Relaxed point defects in RuO4 (P-43n)

Each is one defect in a periodic cell, named by the atoms that it adds and removes. Nearby atoms may have rearranged, and its site needn't be the most stable one. Unless it was free, the lattice is the bulk crystal's, which may come from another functional.

One interstitial Fe atom (FeO64Ru16, charge +4, atomic moments summing to 2.2 μB), loosely relaxed in HSE06:
81
Lattice="8.3081 8.3081 0 8.3081 0 -8.3081 0 8.3081 -8.3081" pbc="T T T"
Ru 8.29 8.343 -16.521
O 13.572 13.557 -15.69
O 11.309 11.406 -15.581
O 15.613 15.672 -15.599
O 9.232 9.272 -15.505
O 13.278 15.649 -13.579
O 11.413 9.174 -13.528
O 13.445 11.526 -13.424
O 11.454 13.375 -13.394
O 9.254 7.206 -13.187
O 7.333 9.355 -13.097
O 9.297 11.162 -13.112
O 15.436 13.859 -13.144
Ru 12.437 12.435 -12.442
Ru 8.295 6.262 -12.226
Ru 8.233 10.358 -12.155
O 15.622 11.113 -11.656
O 9.234 5.107 -11.517
O 11.499 11.417 -11.514
O 13.354 13.404 -11.451
O 9.24 13.585 -11.483
O 13.602 9.24 -11.434
O 7.225 11.416 -11.399
O 11.385 15.693 -11.374
O 11.575 7.422 -11.292
O 5.118 9.186 -11.317
O 7.601 7.247 -10.974
O 9.124 9.452 -10.916
Ru 4.076 8.271 -10.391
Ru 12.648 8.353 -10.4
O 9.766 7.075 -9.592
O 13.586 7.355 -9.464
O 4.971 7.253 -9.419
Ru 8.667 8.266 -9.399
O 3.173 9.287 -9.428
O 11.761 9.375 -9.436
O 6.952 9.189 -9.269
O 5.203 11.698 -9.344
O 7.181 13.516 -9.275
O 9.426 3.11 -9.249
O 11.38 4.983 -9.242
O 7.26 5.124 -9.207
O 15.679 9.327 -9.189
O 9.387 11.528 -9.195
O 13.613 11.542 -9.196
O 11.287 13.485 -9.222
O 9.261 15.701 -9.174
Ru 6.17 12.598 -8.361
Ru 10.385 4.057 -8.276
Ru 6.262 4.192 -8.236
Ru 10.372 12.507 -8.248
O 9.289 9.335 -8.106
O 7.704 7.635 -7.924
O 9.436 5.077 -7.366
O 7.094 11.456 -7.397
O 5.32 5.206 -7.309
O 11.472 7.412 -7.311
Fe 6.943 9.574 -7.327
O 11.349 11.55 -7.311
O 9.407 13.435 -7.255
O 7.182 3.232 -7.24
O 3.097 7.295 -7.139
O 5.11 9.227 -7.141
O 13.414 9.313 -7.114
Ru 12.38 8.335 -6.258
Ru 4.049 8.226 -6.177
O 7.554 9.384 -5.542
O 11.362 9.288 -5.345
O 9.322 7.092 -5.218
O 4.989 7.256 -5.24
O 5.126 3.189 -5.104
O 3.185 5.115 -5.1
O 7.363 5.222 -5.143
O 9.339 11.415 -5.066
Ru 8.387 10.309 -4.3
Ru 4.153 4.143 -4.152
Ru 8.333 6.207 -4.215
O 9.309 9.337 -3.354
O 7.372 7.249 -3.337
O 3.195 3.17 -3.201
O 5.113 5.101 -3.182
